Relaxed crystal structures

Ni15Zn4Ge (P4/mmm), relaxed in r2SCAN:
{"group": "P4/mmm", "cell": {"a": 3.537, "c": 17.626}, "sites": [["Ni", "1a", 0, 0, 0], ["Ni", "2e", 0, 0.5, 0.5], ["Ni", "2g", 0, 0, 0.1995], ["Ni", "2g", 0, 0, 0.4], ["Ni", "4i", 0, 0.5, 0.0994], ["Ni", "4i", 0, 0.5, 0.3001], ["Zn", "2h", 0.5, 0.5, 0.2005], ["Zn", "2h", 0.5, 0.5, 0.4], ["Ge", "1c", 0.5, 0.5, 0]]}

VNi6Ge (P4/mmm), relaxed in r2SCAN:
{"group": "P4/mmm", "cell": {"a": 4.994, "c": 3.511}, "sites": [["V", "1a", 0, 0, 0], ["Ge", "1c", 0.5, 0.5, 0], ["Ni", "2f", 0, 0.5, 0], ["Ni", "4k", 0.2454, 0.2454, 0.5]]}

VNi15Ge4 (P4/mmm), relaxed in r2SCAN:
{"group": "P4/mmm", "cell": {"a": 3.531, "c": 17.631}, "sites": [["V", "1a", 0, 0, 0], ["Ni", "1c", 0.5, 0.5, 0], ["Ni", "2e", 0, 0.5, 0.5], ["Ni", "2h", 0.5, 0.5, 0.1983], ["Ni", "2h", 0.5, 0.5, 0.3993], ["Ni", "4i", 0, 0.5, 0.0972], ["Ni", "4i", 0, 0.5, 0.2991], ["Ge", "2g", 0, 0, 0.2011], ["Ge", "2g", 0, 0, 0.4004]]}

VNi6Ge (Fm-3m), no spin, relaxed in r2SCAN:
{"group": "Fm-3m", "cell": {"a": 7.05}, "sites": [["V", "4a", 0, 0, 0], ["Ge", "4b", 0.5, 0.5, 0.5], ["Ni", "24d", 0, 0.25, 0.25]]}
